Relaxed crystal structures

FeNiSn4 (I422), relaxed in r2SCAN:
{"group": "I422", "cell": {"a": 6.46, "c": 5.476}, "sites": [["Fe", "2a", 0, 0, 0], ["Ni", "2b", 0, 0, 0.5], ["Sn", "8j", 0.1653, 0.6653, 0.25]]}

Mn4FeNi (P4/mmm), relaxed in r2SCAN:
{"group": "P4/mmm", "cell": {"a": 3.007, "c": 8.519}, "sites": [["Fe", "1a", 0, 0, 0], ["Mn", "2h", 0.5, 0.5, 0.1656], ["Mn", "2g", 0, 0, 0.3364], ["Ni", "1d", 0.5, 0.5, 0.5]]}

FeRhIr4 (P4/mmm), relaxed in r2SCAN:
{"group": "P4/mmm", "cell": {"a": 2.713, "c": 11.242}, "sites": [["Fe", "1a", 0, 0, 0], ["Ir", "2h", 0.5, 0.5, 0.1594], ["Ir", "2g", 0, 0, 0.3294], ["Rh", "1d", 0.5, 0.5, 0.5]]}

FeRu4Os (P-6m2), relaxed in r2SCAN:
{"group": "P-6m2", "cell": {"a": 2.711, "c": 12.618}, "sites": [["Fe", "1a", 0, 0, 0], ["Ru", "2h", "1/3", "2/3", 0.1618], ["Ru", "2g", 0, 0, 0.33], ["Os", "1d", "1/3", "2/3", 0.5]]}

FeRuOs4 (P-6m2), relaxed in r2SCAN:
{"group": "P-6m2", "cell": {"a": 2.724, "c": 12.728}, "sites": [["Fe", "1a", 0, 0, 0], ["Os", "2h", "1/3", "2/3", 0.1629], ["Os", "2g", 0, 0, 0.3304], ["Ru", "1d", "1/3", "2/3", 0.5]]}

FeRh4Ir (P4/mmm), relaxed in r2SCAN:
{"group": "P4/mmm", "cell": {"a": 2.707, "c": 11.12}, "sites": [["Fe", "1a", 0, 0, 0], ["Rh", "2h", 0.5, 0.5, 0.1564], ["Rh", "2g", 0, 0, 0.3306], ["Ir", "1d", 0.5, 0.5, 0.5]]}

FeOsIr4 (P4/mmm), relaxed in r2SCAN:
{"group": "P4/mmm", "cell": {"a": 2.718, "c": 11.23}, "sites": [["Fe", "1a", 0, 0, 0], ["Ir", "2h", 0.5, 0.5, 0.1572], ["Ir", "2g", 0, 0, 0.3318], ["Os", "1d", 0.5, 0.5, 0.5]]}

FeRhIr4 (Pmmm), relaxed in r2SCAN:
{"group": "Pmmm", "cell": {"a": 2.708, "b": 3.791, "c": 8.069}, "sites": [["Fe", "1a", 0, 0, 0], ["Ir", "2t", 0.5, 0.5, 0.1628], ["Ir", "2q", 0, 0, 0.3287], ["Rh", "1h", 0.5, 0.5, 0.5]]}

FeRhIr4 (C2/m), relaxed in r2SCAN:
{"group": "C2/m", "cell": {"a": 4.67, "b": 8.073, "c": 4.663, "beta": 109.32}, "sites": [["Fe", "2b", 0, 0.5, 0], ["Rh", "2c", 0, 0, 0.5], ["Ir", "4g", 0, 0.1683, 0], ["Ir", "4h", 0, 0.3349, 0.5]]}

FeRhIr4 (Cmmm), relaxed in r2SCAN:
{"group": "Cmmm", "cell": {"a": 11.437, "b": 3.81, "c": 3.814}, "sites": [["Fe", "2a", 0, 0, 0], ["Rh", "2c", 0.5, 0, 0.5], ["Ir", "4g", 0.3337, 0, 0], ["Ir", "4h", 0.1667, 0, 0.5]]}
